Relaxed point defects in Nb10Ge7 (P-31m)

Each is one defect in a periodic cell, named by the atoms that it adds and removes. Nearby atoms may have rearranged, and its site needn't be the most stable one. Unless it was free, the lattice is the bulk crystal's, which may come from another functional.

One interstitial O atom (Ge21Nb30O), relaxed in r2SCAN with the lattice free:
52
Lattice="3.9584 -6.7318 -5.4129 -7.8091 0.0621 -5.4129 3.8947 6.7458 -5.4758" pbc="T T T"
Nb -0.978 -1.688 -14.843
Nb -0.957 1.86 -14.83
Nb 1.106 -1.735 -12.373
Nb -2.001 0.079 -12.417
Nb 1.091 1.864 -12.424
Nb -2.812 -4.864 -12.282
Ge 3.128 0.052 -12.272
Ge -1.453 -2.542 -12.215
Ge -1.498 2.727 -12.245
Ge 0.047 0.094 -10.999
Nb -3.871 2.335 -10.855
Ge -3.833 -6.654 -10.825
Nb -3.823 -2.166 -10.831
Ge 1.641 -2.656 -9.594
Ge 4.806 0.029 -9.572
Ge 1.554 2.673 -9.599
Ge -2.375 4.199 -9.562
Ge -2.266 -3.953 -9.499
Nb 2.104 -0.007 -9.485
Ge -2.98 0.077 -9.466
Nb -1.037 1.893 -9.533
Nb -1.783 -6.635 -9.362
Nb -0.816 -1.561 -9.258
Nb 3.925 2.25 -8.173
Nb 0.016 4.516 -8.189
Nb 0.08 -4.409 -8.127
Nb -3.837 -2.157 -8.11
Nb 3.969 -2.215 -8.15
O 0.523 -0.225 -8.15
Nb -3.895 2.325 -8.15
Nb 1.01 1.602 -7.041
Nb 1.124 -1.704 -6.814
Nb -2.092 0.066 -6.766
Ge -1.491 2.657 -6.834
Ge 2.356 4.054 -6.801
Ge 2.444 -4.062 -6.727
Ge -1.472 -2.568 -6.7
Ge 3.187 0.021 -6.706
Ge -4.758 0.071 -6.737
Nb 0.03 4.508 -5.469
Nb 0.057 -4.453 -5.412
Nb -3.884 -2.178 -5.412
Nb -3.891 2.3 -5.444
Ge 0.008 0.027 -5.3
Ge -3.045 0.048 -4.054
Ge 1.541 2.644 -4.084
Ge 1.585 -2.62 -4.027
Nb -1.002 -1.762 -3.876
Nb 2.122 0.025 -3.926
Nb -1.003 1.808 -3.882
Nb 1.026 -1.769 -1.462
Nb -2.023 0.013 -1.469
